Relaxed structures: amorphous SiO2/HfO2 with an oxide layer of 75% Na and 25% La

Each slab has the added oxide between SiO2 below and HfO2 above. Learned potentials melted, quenched and relaxed it. DFT then relaxed only its middle, for up to 12 steps.

A slab (Hf24La2Na6O102Si24), relaxed in r2SCAN:
158
Lattice="10.5 0 0 0 10.5 0 0 0 29" pbc="T T F"
O 4.485 0.013 5.051
O 4.401 7.62 5.114
O 4.502 2.638 5.598
Si 3.951 9.093 5.65
O 2.312 8.982 5.691
O 3.802 5.15 5.793
Si 5.057 1.201 6.048
O 6.688 1.162 6.213
O 2.048 3.235 6.426
Si 3.596 3.694 6.442
Si 4.222 6.594 6.394
O 0.42 6.954 6.828
Si 1.615 8.083 6.9
O 8.996 0.065 7.1
O 10.227 4.294 7.051
O 5.656 6.439 7.137
O 4.698 9.013 7.114
O 8.428 6.353 7.326
O 2.917 7.122 7.309
Si 7.608 0.792 7.529
Si 0.862 3.185 7.526
O 4.47 0.941 7.565
Si 9.959 5.845 7.567
O 0.477 1.61 7.709
O 0.916 9.347 7.701
Si 10.395 0.1 7.962
O 4.059 3.789 7.989
Si 6.963 6.134 8.029
O 6.933 4.547 8.32
Si 5.059 10.08 8.262
O 8.03 2.126 8.401
O 6.671 10.283 8.428
O 1.39 3.783 8.952
Si 7.218 3.274 9.214
O 10.155 5.748 9.176
O 6.823 6.993 9.336
O 10.175 0.062 9.579
O 5.804 2.602 9.619
Si 4.327 3.337 9.61
O 4.374 10.044 9.678
Si 0.722 4.841 10.001
O 0.644 8.203 10.29
O 8.511 8.77 10.264
O 3.32 7.918 10.39
O 8.043 3.751 10.501
O 4.476 4.734 10.451
O 1.799 5.846 10.614
Si 7.276 7.806 10.611
Si 9.998 9.29 10.584
O 3.49 2.381 10.694
Si 1.902 7.429 10.966
O 5.973 8.627 11.048
Si 4.35 9.055 10.972
O 0.031 4.007 11.205
Na 6.904 0.944 11.541
Na 0.699 1.505 11.783
Si 9.039 3.635 11.772
O 7.765 6.857 11.799
Si 4.576 4.936 12.071
O 10.121 9.863 12.073
Si 3.814 2.189 12.397
O 9.016 2.208 12.416
O 4.036 9.635 12.366
O 6.141 4.844 12.456
O 4.034 6.369 12.538
O 1.772 7.653 12.558
O 5.255 1.685 12.802
O 3.72 3.815 12.89
Si 7.368 5.77 12.94
O 8.649 4.729 12.957
O 2.526 1.573 13.2
Na 6.154 8.921 13.231
Si 2.842 6.895 13.539
O 7.878 10.457 13.475
Si 9.405 9.956 13.562
O 1.988 5.719 14.239
O 10.336 0.548 14.347
O 7.092 6.547 14.283
O 9.421 8.533 14.319
Na 4.275 10.249 14.493
O 3.496 7.867 14.612
Na 10.253 5.103 14.684
La 7.94 2.025 14.763
Hf 1.604 1.239 15.088
O 1.074 3.241 15.28
Hf 2.946 4.266 15.373
Na 1.044 8.218 15.416
O 6.134 8.766 15.389
O 4.564 5.334 15.509
Hf 7.962 7.911 15.641
O 2.405 10.129 15.771
Hf 4.926 7.224 15.96
O 3.487 2.391 16.147
O 9.227 6.426 16.178
O 6.483 2.729 16.368
O 9.18 3.659 16.531
O 8.292 0.988 16.746
O 0.726 1.329 17.016
O 2.034 4.849 17.05
O 6.55 6.913 17.195
O 8.943 8.826 17.214
Hf 0.508 3.337 17.354
O 3.682 7.518 17.465
Hf 4.962 2.197 17.581
O 5.118 0.176 17.663
O 0.906 7.849 17.784
Hf 9.615 0.204 17.867
Hf 7.772 3.311 17.962
Hf 9.553 6.926 18.027
La 2.691 9.719 18.085
O 5.85 4.066 18.302
Hf 2.301 6.424 18.524
O 9.487 2.372 18.809
O 8.05 5.258 18.784
O 0.309 5.58 18.908
Hf 6.034 5.918 18.925
O 6.609 1.777 19.098
Hf 6.509 10.069 19.121
O 1.427 3.18 19.219
O 3.851 5.359 19.317
O 8.498 10.145 19.422
O 0.671 0.105 19.477
O 4.075 2.494 19.487
O 6.488 8.133 19.774
O 2.628 7.72 20.03
O 3.781 10.341 19.97
O 9.2 7.466 20.051
Hf 0.137 2.19 20.518
Hf 2.922 3.915 20.495
Hf 5.482 2.148 20.927
Hf 10.278 5.75 20.94
Hf 10.123 9.232 20.891
O 6.194 5.865 20.971
O 6.318 0.101 21.054
O 1.773 5.471 21.199
Hf 2.676 0.38 21.434
O 9.866 3.805 21.48
Hf 7.539 7.423 21.515
O 9.825 0.637 21.577
O 1.924 2.308 21.606
O 4.558 3.932 21.708
O 1.391 9.435 21.738
O 7.346 2.512 21.772
O 0.304 7.346 21.986
Hf 2.396 7.504 21.989
O 8.481 9.102 22.133
O 8.602 5.845 22.222
O 4.393 1.123 22.258
Hf 8.114 0.761 22.692
Hf 5.2 5.645 22.731
O 3.513 9.236 22.69
Hf 5.432 9.688 22.671
O 5.998 7.716 22.842
Hf 8.239 3.888 22.907
O 3.446 6.377 23.233
O 6.584 4.646 23.705
O 8.837 2.232 23.811
O 6.672 0.069 23.862

A slab (Hf24La2Na6O102Si24), relaxed in r2SCAN:
158
Lattice="10.5 0 0 0 10.5 0 0 0 28" pbc="T T F"
O 0.985 2.749 5.02
O 1.237 5.369 5.146
O 4.037 5.784 5.218
O 2.121 0.061 5.394
O 10.129 0.573 5.395
O 2.299 7.861 5.372
O 9.185 4.072 5.602
Si 1.067 1.28 5.729
Si 0.334 4.105 5.717
O 6.572 4.59 5.706
Si 2.515 6.272 5.695
O 8.583 8.67 5.699
O 7.373 2.01 5.782
O 6.233 7.219 5.766
Si 5.492 5.781 6.032
Si 7.741 3.559 6.233
O 6.373 9.893 6.239
Si 1.964 9.177 6.269
Si 9.562 9.841 6.307
Si 7.108 8.425 6.398
Si 7.122 0.737 6.797
O 0.416 9.106 6.819
O 8.574 0.166 7.324
O 1.441 1.63 7.298
O 0.587 4.054 7.318
O 2.531 6.176 7.312
O 5.068 5.57 7.592
O 2.905 9.26 7.595
O 7.752 3.458 7.889
O 3.155 3.699 7.862
Si 1.657 3.068 8.034
O 7.347 8.009 7.958
O 6.284 1.317 8.053
Si 3.575 5.255 8.147
Si 7.19 2.349 9.029
Na 4.241 1.774 9.123
Si 2.995 9.021 9.16
O 4.277 8.099 9.262
O 1.452 2.912 9.589
Si 7.403 7.862 9.564
O 3.764 5.604 9.703
O 1.608 8.363 9.665
O 8.299 1.447 9.759
O 8.783 7.043 9.899
O 3.237 10.411 10.001
O 6.234 6.883 10.133
O 10.036 9.968 10.085
O 6.098 2.822 10.175
O 7.46 9.388 10.176
Si 4.612 6.904 10.321
Si 8.584 0.051 10.632
Si 0.616 8.99 10.771
Si 1.445 2.928 11.21
Si 9.249 6.825 11.436
Si 2.862 0.137 11.626
O 2.312 1.647 11.648
O 10.385 2.889 11.62
O 7.76 3.925 11.716
O 10.474 7.851 11.708
Si 6.247 3.295 11.821
O 2.271 4.165 11.807
O 9.826 5.384 11.82
O 4.089 7.277 11.751
O 1.523 9.74 11.889
O 4.943 4.248 12.097
O 8.569 0.275 12.188
Si 9.296 3.921 12.275
O 8.021 7.336 12.329
O 4.02 10.217 12.601
Na 6.324 10.413 12.731
Si 3.485 4.226 12.917
O 6.272 2.222 13.012
Na 10.075 9.441 13.543
O 3.199 5.543 13.812
La 3.663 8.051 13.811
O 3.403 2.894 13.865
O 9.316 3.601 13.852
Si 7.726 7.395 13.927
O 6.234 6.808 14.123
O 7.782 8.972 14.373
O 8.926 6.574 14.64
O 1.715 9.168 14.806
La 7.662 2.223 14.994
O 5.663 0.34 15.143
Na 1.06 2.324 15.347
O 0.924 4.626 15.392
Hf 4.401 2.123 15.458
O 7.376 4.415 15.563
Hf 9.475 4.912 15.614
O 4.469 4.205 15.857
Hf 2.681 5.385 15.893
Hf 5.867 5.754 15.867
O 4.109 6.887 15.908
Hf 6.938 9.634 16.1
O 2.942 1.741 16.613
O 9.441 2.932 16.59
O 6.673 7.682 16.567
Hf 1.157 9.097 16.638
O 8.133 0.537 16.809
O 1.676 7.066 16.824
O 5.837 2.238 16.939
O 9.698 8.591 16.934
O 0.518 0.555 17.102
O 9.31 5.576 17.495
O 2.72 4.918 17.895
O 5.968 5.665 17.897
Hf 9.541 1.604 17.991
O 5.948 9.739 17.991
O 2.488 9.662 18.059
Na 4.613 3.929 18.237
Hf 9.45 7.29 18.327
Hf 5.931 7.579 18.431
Hf 2.304 1.051 18.466
Hf 6.01 1.135 18.595
Na 7.727 4.43 18.628
Hf 2.414 6.646 18.681
O 4.173 1.862 19.107
O 0.683 2.144 19.113
O 7.72 2.126 19.082
O 0.685 7.536 19.212
O 4.086 7.56 19.163
O 7.728 7.692 19.204
O 2.411 0.917 20.799
O 5.92 0.921 20.797
O 9.421 0.92 20.793
O 2.409 6.169 20.801
O 5.918 6.174 20.797
O 9.416 6.173 20.803
O 2.414 3.441 20.999
O 5.917 3.445 20.989
O 9.415 3.448 20.991
O 2.424 8.694 20.996
O 5.923 8.697 20.987
O 9.426 8.695 20.996
Hf 0.663 2.327 21.282
Hf 4.167 2.33 21.284
Hf 7.668 2.329 21.278
Hf 0.673 7.578 21.289
Hf 4.173 7.581 21.283
Hf 7.673 7.58 21.283
Hf 2.415 4.913 22.384
Hf 5.918 4.915 22.378
Hf 9.415 4.913 22.384
Hf 2.424 10.163 22.384
Hf 5.926 10.163 22.379
Hf 9.426 10.166 22.38
O 7.677 0.954 22.748
O 0.667 0.952 22.754
O 4.17 0.954 22.752
O 0.661 3.761 22.811
O 4.169 3.765 22.809
O 7.665 3.764 22.807
O 0.667 6.202 22.761
O 4.165 6.205 22.75
O 7.664 6.206 22.756
O 0.678 9.01 22.816
O 4.179 9.013 22.811
O 7.672 9.013 22.809

A slab (Hf24La2Na6O102Si24), relaxed in r2SCAN:
158
Lattice="10.5 0 0 0 10.5 0 0 0 28" pbc="T T F"
O 5.09 1.649 5.07
O 2.459 2.173 5.085
O 3.092 10.142 5.052
O 7.808 2.2 5.335
O 2.63 7.328 5.359
Si 3.602 1.123 5.555
O 10.441 2.784 5.65
O 6.095 4.151 5.596
O 2.141 4.635 5.743
O 9.418 0.23 5.813
Si 6.279 2.517 5.787
O 0.182 6.115 5.805
Si 3.26 8.761 5.903
Si 1.507 3.139 5.982
Si 9.194 1.832 6.111
Si 1.749 6.162 6.135
O 4.846 8.746 6.126
O 8.343 5.433 6.242
O 9.32 8.074 6.37
O 6.265 6.781 6.542
Si 6.777 5.261 6.587
Si 9.443 6.507 6.741
O 7.219 9.412 6.665
Si 8.832 9.543 6.766
Si 6.088 8.315 7.032
O 3.617 1.126 7.186
O 6.202 2.205 7.386
O 2.619 8.9 7.38
O 1.699 2.822 7.577
O 8.988 1.961 7.736
O 1.749 6.509 7.743
O 6.53 4.688 8.087
Si 3.077 2.262 8.213
O 4.138 3.494 8.313
O 9.324 9.931 8.264
O 9.465 6.393 8.373
Si 5.746 3.326 8.464
Si 2.61 7.685 8.455
O 5.972 8.357 8.665
O 3.969 6.852 8.769
Si 9.029 0.875 8.935
O 1.249 7.951 9.555
O 7.597 0.692 9.684
Si 4.85 7.834 9.731
O 2.766 1.897 9.759
Si 10.269 6.933 9.753
O 3.412 8.81 9.771
O 6.099 2.814 9.975
O 10.112 1.194 10.062
O 0.531 5.625 10.398
Na 7.508 8.905 10.397
Si 6.654 1.494 10.741
O 9.284 7.642 10.746
Si 2.225 8.716 10.993
O 5.484 0.423 11.121
O 5.566 7.569 11.085
Si 2.564 2.645 11.204
O 1.02 9.804 11.248
O 2.583 4.273 11.305
Si 0.311 0.736 11.448
Si 1.571 5.598 11.636
O 2.267 7.165 11.714
O 1.221 2.018 11.849
O 3.321 9.591 11.998
O 7.508 1.829 12.072
O 3.721 1.962 12.148
Si 4.264 0.383 12.203
O 9.814 0.606 12.707
Na 7.633 7.28 12.657
Na 4.263 7.263 12.835
Si 8.243 0.791 13.147
O 0.933 5.303 13.06
O 7.567 9.839 13.149
O 4.67 0.241 13.771
Na 4.057 3.507 13.99
O 4.624 5.549 14.232
O 2.037 10.188 14.454
O 8.19 1.381 14.651
O 6.792 7.321 14.776
Si 3.588 9.929 14.803
Na 1.058 1.789 14.924
O 4.185 8.424 14.865
La 0.273 8.615 14.922
Hf 0.638 5.075 15.041
O 9.556 6.41 15.19
O 9.897 3.514 15.375
O 2.283 3.755 15.391
O 1.723 6.861 15.432
La 6.721 9.959 15.448
Hf 5.086 6.664 15.614
O 8.792 8.871 16.111
O 3.987 0.144 16.192
Hf 8.066 7.026 16.39
Hf 8.621 2.436 16.495
O 6.478 5.568 16.866
O 6.753 1.705 16.97
O 1.249 8.923 17.033
O 6.28 8.375 17.075
O 9.694 1.015 17.231
O 1.027 5.182 17.191
O 1.843 1.784 17.323
Hf 2.564 3.72 17.345
O 3.791 5.744 17.393
Hf 2.14 7.106 17.434
Hf 2.63 10.331 17.744
O 4.358 3.282 18.096
O 9.018 6.545 18.132
O 3.56 8.419 18.077
O 9.39 3.424 18.214
Hf 5.521 5.138 18.585
Na 9.904 8.873 18.645
Hf 5.687 1.743 18.679
Hf 0.279 1.835 18.712
O 4.225 0.285 18.82
Hf 10.271 5.231 18.803
Hf 5.417 8.867 18.795
O 1.232 0.106 19.229
O 6.596 3.541 19.249
O 1.368 3.563 19.175
O 1.206 6.795 19.173
O 6.681 10.459 19.228
O 6.129 6.963 19.275
O 0.059 1.757 20.868
O 5.308 1.751 20.879
O 5.304 5.246 20.881
O 0.054 5.252 20.868
O 5.305 8.742 20.881
O 0.056 8.754 20.869
O 7.837 1.749 21.073
O 2.588 1.751 21.063
O 7.831 5.247 21.081
O 2.584 5.255 21.066
O 7.834 8.749 21.076
O 2.586 8.754 21.065
Hf 1.471 0.003 21.349
Hf 1.47 3.502 21.347
Hf 1.469 7.003 21.349
Hf 6.72 3.497 21.368
Hf 6.72 6.998 21.367
Hf 6.723 10.499 21.363
Hf 4.054 1.75 22.46
Hf 9.312 1.75 22.458
Hf 9.311 5.248 22.46
Hf 4.053 5.251 22.462
Hf 4.053 8.75 22.462
Hf 9.31 8.75 22.459
O 0.105 0.005 22.824
O 5.349 -0.001 22.831
O 0.107 3.503 22.825
O 5.35 3.497 22.84
O 0.106 7.001 22.826
O 5.35 6.995 22.84
O 2.906 0.001 22.884
O 8.164 0.001 22.89
O 2.907 3.502 22.876
O 8.164 3.497 22.893
O 2.907 7.004 22.881
O 8.165 7.001 22.889

A slab (Hf24La2Na6O102Si24), relaxed in r2SCAN:
158
Lattice="10.5 0 0 0 10.5 0 0 0 28" pbc="T T F"
O 4.387 8.602 5.059
O 2.157 7.042 5.199
O 7.006 9.18 5.224
O 1.742 9.541 5.277
O 4.971 0.527 5.469
O 9.665 8.575 5.486
Si 2.89 8.423 5.634
Si 5.517 9.542 5.775
O 5.868 2.868 5.913
O 2.182 4.626 5.938
O 10.315 5.756 5.878
O 10.125 0.453 6.006
O 7.888 6.806 5.982
O 8.047 4.34 6.083
Si 8.16 8.385 6.057
Si 0.329 9.527 6.096
O 3.144 2.26 6.221
Si 1.388 6 6.176
Si 4.702 1.822 6.38
O 0.4 2.81 6.397
Si 8.85 5.644 6.547
Si 1.938 3.24 6.701
Si 7.188 3.207 6.805
Si 9.874 1.693 6.978
O 8.286 2.009 6.96
O 3.113 8.473 7.251
O 5.635 9.435 7.389
O 0.643 9.047 7.634
O 1.496 6.551 7.707
O 8.072 8.752 7.652
O 4.987 1.571 7.972
O 8.966 5.626 8.17
Si 1.843 8.073 8.175
O 1.97 3.516 8.286
O 6.578 3.609 8.275
O 10.328 1.296 8.463
Si 6.776 9.222 8.515
Si 5.505 2.668 9.034
O 4.262 3.557 9.483
O 5.969 8.149 9.518
Si 2.688 3.404 9.701
Si 9.046 5.972 9.829
O 1.983 8.137 9.788
O 7.523 9.878 9.822
Si 0.563 1.476 9.886
O 2.149 1.923 10.127
O 0.055 6.478 10.127
O 6.036 1.795 10.264
O 10.188 2.637 10.531
O 8.144 7.192 10.461
O 0.548 0.058 10.592
Si 7.099 8.467 10.693
O 2.332 4.542 10.757
O 8.837 4.716 10.89
Si 1.018 7.461 10.942
Na 4.549 10.348 11.357
Si 9.236 3.296 11.627
O 5.753 3.877 11.726
Si 6.314 2.362 11.776
O 0.224 8.519 11.908
O 7.924 2.407 11.951
O 1.901 6.684 12.053
Si 0.888 10.034 12.088
Si 2.654 5.229 12.196
O 6.71 8.851 12.172
O 4.195 5.814 12.434
O 2.435 9.899 12.491
O 5.556 1.402 12.787
Si 5.531 4.957 12.914
O 10.098 3.155 13.023
O 0.059 0.502 13.088
Na 8.479 7.546 13.094
O 6.803 5.9 13.173
O 2.243 4.336 13.414
Na 3.209 2.175 13.596
Si 10.294 1.816 14.013
La 3.468 8.191 13.981
O 5.334 4.209 14.336
La 6.852 10.451 14.336
Na 0.018 5.101 14.572
O 4.759 9.704 14.74
O 8.511 9.104 14.777
O 9.011 1.534 14.944
O 8.329 3.979 14.938
O 1.098 2.06 14.981
Na 3.39 5.109 15.156
Hf 7.025 5.404 15.182
O 8.659 6.578 15.159
O 5.072 6.799 15.323
O 1.807 7.037 15.315
Hf 8.61 8.089 16.42
Hf 8.505 2.796 16.517
Na 5.106 2.486 16.721
O 10.391 4.009 16.735
O 10.455 9.178 16.75
O 3.048 3.572 16.802
O 6.719 3.999 16.815
O 6.729 9.13 16.782
Hf 1.307 2.512 16.94
Hf 5.217 7.739 17
O 3.299 8.624 17.008
O 7.235 1.315 17.06
Hf 1.377 7.687 17.071
O 7.083 6.631 17.254
O 9.97 1.638 17.648
O 9.969 6.82 17.601
O 1.878 0.804 17.836
O 4.724 6.103 18.119
O 4.831 0.825 18.156
O 1.819 6.075 18.209
Hf 6.654 10.416 18.33
Hf 3.296 4.695 18.449
Hf 6.595 5.047 18.444
Hf 10.391 5.088 18.416
Hf 3.362 10.085 18.445
Hf 10.404 10.333 18.369
O 8.528 4.153 18.802
O 8.565 9.462 18.782
O 1.464 3.636 18.917
O 5.13 8.906 18.927
O 1.491 8.998 18.943
O 5.061 3.738 18.977
O 3.292 4.986 20.561
O 6.794 4.983 20.561
O 10.291 4.985 20.56
O 3.299 10.231 20.557
O 6.793 10.235 20.559
O 10.3 10.236 20.556
O 3.295 2.458 20.747
O 6.797 7.705 20.749
O 6.79 2.457 20.752
O 10.292 2.46 20.754
O 3.293 7.706 20.757
O 10.289 7.709 20.755
Hf 1.543 3.575 21.04
Hf 5.042 3.577 21.042
Hf 8.541 3.575 21.042
Hf 1.542 8.822 21.04
Hf 5.045 8.823 21.041
Hf 8.542 8.825 21.04
Hf 3.295 0.987 22.138
Hf 6.792 0.989 22.143
Hf 10.294 0.988 22.14
Hf 3.29 6.237 22.147
Hf 6.793 6.239 22.144
Hf 10.288 6.237 22.145
O 1.54 4.941 22.516
O 5.039 4.945 22.517
O 8.54 4.945 22.516
O 1.547 10.192 22.511
O 5.046 10.194 22.513
O 8.546 10.198 22.508
O 1.547 2.133 22.564
O 5.04 2.138 22.57
O 8.54 2.138 22.569
O 1.536 7.384 22.57
O 5.045 7.386 22.568
O 8.539 7.389 22.575

A slab (Hf24La2Na6O102Si24), relaxed in r2SCAN:
158
Lattice="10.5 0 0 0 10.5 0 0 0 29" pbc="T T F"
O 1.002 2.716 5.492
O 2.278 7.878 5.513
O 2.104 0.169 5.554
O 9.487 4.816 5.609
O 1.642 5.239 5.62
O 3.65 2.209 5.757
O 10.461 9.365 5.816
Si 0.465 4.179 6.034
Si 2.14 1.703 6.106
Si 1.547 9.244 6.095
O 4.192 6.049 6.199
Si 2.596 6.413 6.218
O 9.032 7.354 6.199
O 7.857 9.764 6.162
O 6.905 5.936 6.257
O 5.622 3.816 6.356
O 6.033 1.217 6.529
Si 8.516 5.862 6.47
Si 9.152 8.893 6.628
Si 4.952 2.414 6.704
Si 5.515 5.344 6.872
Si 6.982 0.121 7.231
O 0.287 3.91 7.624
O 2.01 1.713 7.742
O 1.738 9.137 7.699
O 2.138 6.531 7.773
O 8.753 5.523 8.034
O 6.092 9.52 8.061
O 8.085 0.843 8.214
O 4.447 2.524 8.255
O 9.304 9.105 8.263
O 5.449 5.414 8.507
O 3.814 0.083 8.622
Si 2.284 7.912 8.596
Si 9.769 4.477 8.724
Si 3.244 1.565 8.785
O 3.886 8.082 8.844
Si 4.805 9.402 9.032
Si 8.86 10.323 9.285
Si 4.968 5.226 10.038
O 1.589 7.709 10.034
O 10.109 0.462 10.108
O 9.651 3.934 10.127
O 2.959 2.179 10.233
O 3.372 4.818 10.306
O 7.882 9.79 10.443
Na 0.689 2.481 10.485
O 5.247 9.625 10.526
O 5.413 3.755 10.732
O 5.421 6.561 10.787
Si 3.819 3.376 11.017
Si 6.565 9.913 11.456
Si 1.528 7.492 11.686
O 1.108 5.987 12.075
O 0.342 8.506 12.135
Hf 10.496 10.381 12.051
O 6.441 0.762 12.225
Si 6.048 7.008 12.224
O 6.613 8.518 12.313
O 2.901 8.007 12.366
O 1.569 0.97 12.518
O 3.532 2.97 12.531
O 1.018 3.425 12.532
O 7.272 6.018 12.455
Na 7.387 2.736 12.704
O 9.391 4.833 12.993
Si 0.501 4.878 13.138
Si 2.1 2.38 13.202
O 9.152 0.257 13.315
O 4.969 6.84 13.422
Si 8.158 5.56 13.762
Si 3.596 7.755 13.875
Na 5.467 0.516 14.248
O 7.245 4.433 14.473
O 4.243 9.053 14.578
O 2.372 2.36 14.746
O 0.913 4.963 14.652
O 2.645 6.841 14.743
O 8.455 6.757 14.774
Si 8.521 0.334 14.854
O 7.845 1.809 14.899
O 7.31 9.821 15.095
La 6.418 7.812 15.507
La 2.97 4.701 15.744
O 9.8 0.078 15.828
Na 2.227 0.38 15.815
Na 0.117 6.719 15.995
Hf 7.288 3.282 16.103
O 5.156 3.168 16.169
O 4.798 6.187 16.301
O 9.081 3.584 16.871
O 1.102 8.588 17.573
O 6.808 1.769 17.711
O 1.211 4.498 17.712
Hf 10.229 10.043 17.716
O 1.171 1.247 17.758
O 6.577 4.696 17.88
O 6.072 8.002 17.899
Hf 5.142 2.935 18.147
O 8.658 8.995 18.116
Hf 10.378 2.903 18.181
Hf 5.026 6.246 18.215
Na 5.093 10.098 18.231
O 3.846 1.559 18.465
O 3.889 4.454 18.573
O 9.355 1.103 18.671
O 3.224 6.795 18.892
O 8.666 6.534 19.303
Hf 2.097 4.965 19.423
Hf 7.457 8.161 19.399
Hf 1.926 8.28 19.372
O 3.265 9.741 19.401
Hf 2.258 0.981 19.476
Hf 7.628 1.421 19.512
O 8.94 3.311 19.61
Hf 7.727 4.885 19.556
O 1.252 3.017 19.9
O 0.754 10.005 19.903
O 6.666 10.109 19.895
O 6.25 3.002 19.972
O 6.164 6.428 19.99
O 0.959 6.51 20.011
O 2.179 1.279 21.614
O 7.426 1.275 21.602
O 2.182 4.777 21.621
O 7.429 4.782 21.605
O 2.179 8.272 21.614
O 7.427 8.274 21.609
O 4.899 1.267 21.802
O 10.154 1.277 21.804
O 4.904 4.77 21.811
O 10.155 4.774 21.808
O 4.903 8.268 21.808
O 10.154 8.275 21.802
Hf 0.772 3.026 22.102
Hf 6.015 3.019 22.086
Hf 0.773 6.525 22.099
Hf 6.021 6.52 22.096
Hf 0.77 10.024 22.094
Hf 6.016 10.02 22.091
Hf 3.435 1.267 23.199
Hf 8.682 1.274 23.188
Hf 3.438 4.767 23.204
Hf 8.682 4.774 23.191
Hf 3.435 8.266 23.199
Hf 8.685 8.274 23.191
O 2.143 3.019 23.577
O 4.586 3.014 23.621
O 7.39 3.026 23.553
O 9.83 3.023 23.623
O 2.143 6.526 23.576
O 4.586 6.516 23.626
O 7.392 6.525 23.57
O 9.832 6.526 23.617
O 2.143 10.024 23.565
O 4.586 10.017 23.624
O 7.391 10.03 23.56
O 9.832 10.024 23.617

A slab (Hf24La2Na6O102Si24), relaxed in r2SCAN:
158
Lattice="10.5 0 0 0 10.5 0 0 0 29" pbc="T T F"
O 3.56 4.599 5.495
O 1.228 3.155 5.698
O 6.222 5.467 5.749
O 5.62 2.829 5.821
O 1.014 5.761 5.848
O 0.452 0.403 6.092
Si 5.069 4.354 6.141
Si 2.032 4.522 6.147
O 6.392 0.08 6.206
O 8.871 6.285 6.163
O 6.923 8.059 6.27
O 0.21 8.219 6.353
Si 7.275 6.494 6.504
Si 10.4 6.647 6.649
Si 0.953 1.858 6.659
Si 6.131 1.59 6.773
Si 10.399 9.663 7.025
Si 7.186 9.444 7.085
O 8.786 9.761 7.196
O 2.431 1.623 7.268
O 7.603 1.926 7.332
O 10.278 2.245 7.713
O 4.848 4.446 7.748
O 2.263 4.556 7.759
O 5.017 1.381 7.927
O 8.531 4.134 8.088
O 7.056 6.276 8.096
Si 8.781 2.547 8.22
O 0.083 6.417 8.259
Si 3.51 1.493 8.46
O 0.661 9.747 8.471
O 6.623 9.384 8.62
Si 3.548 4.322 8.717
Si 7.683 5.137 9.027
O 3.064 0.186 9.27
O 3.448 2.837 9.365
O 0.349 3.987 9.544
Si 10.426 5.552 9.592
O 8.615 1.995 9.748
Si 1.492 10.473 9.699
O 4.954 7.529 9.756
O 3.425 5.377 9.926
Si 6.048 8.787 10.034
O 1.139 1.543 10.089
O 6.427 5.003 10.067
O 8.871 5.638 10.052
Si 5.845 6.459 10.633
Si 0.887 3.019 10.746
O 0.894 6.217 10.674
O 7.049 7.615 10.807
O 1.363 9.55 11.023
Si 2.291 5.527 11.116
O 5.609 9.875 11.083
Si 9.054 1.644 11.295
O 9.607 0.136 11.474
O 1.994 3.95 11.51
O 10.158 2.754 11.757
O 5.324 6.01 12.087
O 2.808 6.601 12.165
O 7.849 1.761 12.329
Na 8.37 6.161 12.315
Si 0.313 9.87 12.307
Na 3.313 9.72 12.415
O 10.179 8.538 12.956
Na 5.337 3.859 13.123
Si 4.15 6.624 13.101
O 1.181 0.249 13.316
O 7.62 4.23 13.441
La 6.354 9.831 13.441
O 4.503 8.085 13.563
Si 7.634 2.623 13.748
O 6.2 1.971 14.082
O 3.882 5.362 14.058
O 9.6 6.317 14.233
O 3.9 0.332 14.426
O 2.239 3.113 14.374
Si 9.657 7.94 14.453
O 8.126 8.452 14.648
O 8.808 2.581 14.867
Hf 2.118 1.2 14.975
Si 3.252 4.17 15.058
Hf 8.938 4.645 15.197
O 4.633 3.487 15.509
O 6.814 10.481 15.451
O 0.186 8.457 15.585
Hf 5.207 1.359 15.948
Na 3.799 8.781 16.035
O 2.648 5.052 16.24
O 0.688 0.845 16.337
O 5.725 7.493 16.259
O 7.559 4.942 16.473
O 3.237 1.491 16.651
O 10.236 4.685 16.734
Hf 7.105 8.798 16.67
Na 8.42 1.505 16.975
La 5.135 5.442 17.144
Hf 0.213 9.617 17.243
O 5.26 10.096 17.211
O 6.231 2.199 17.364
O 8.644 7.235 17.462
O 8.797 9.828 17.633
O 2.24 9.614 17.791
Hf 1.435 4.982 17.9
Hf 8.719 5.271 18.25
O 2.705 6.491 18.443
Hf 2.302 1.27 18.533
O 1.767 3.198 18.466
O 6.833 8.623 18.763
O 8.075 3.517 18.924
O 5.037 4.226 18.925
O 0.212 8.404 18.982
Hf 6.288 2.748 19.249
Hf 5.452 9.984 19.169
O 0.028 5.505 19.284
Hf 8.693 8.118 19.264
Hf 2.275 8.198 19.286
O 0.627 0.714 19.416
Na 10.192 2.835 19.524
O 7.008 0.787 19.648
O 4.01 1.002 19.556
O 7.697 6.258 19.628
O 4.046 8.738 19.743
O 2.138 2.124 21.261
O 5.641 2.127 21.258
O 9.132 2.13 21.262
O 2.154 7.373 21.254
O 5.648 7.376 21.254
O 9.14 7.378 21.261
O 5.647 10.101 21.449
O 2.147 4.846 21.454
O 5.647 4.848 21.456
O 9.147 4.851 21.464
O 2.143 10.098 21.45
O 9.145 10.1 21.452
Hf 0.394 0.714 21.743
Hf 3.895 0.715 21.739
Hf 7.395 0.719 21.741
Hf 0.399 5.961 21.744
Hf 3.898 5.964 21.74
Hf 7.395 5.967 21.746
Hf 2.144 3.377 22.846
Hf 5.643 3.378 22.846
Hf 2.149 8.626 22.839
Hf 5.648 8.629 22.838
Hf 9.146 8.63 22.844
Hf 9.142 3.378 22.851
O 0.388 2.082 23.217
O 3.894 2.084 23.213
O 7.388 2.085 23.219
O 0.404 7.332 23.211
O 3.902 7.335 23.212
O 7.392 7.337 23.218
O 0.399 4.524 23.276
O 3.893 4.527 23.272
O 7.393 4.529 23.276
O 0.396 9.773 23.27
O 3.896 9.777 23.264
O 7.398 9.779 23.267
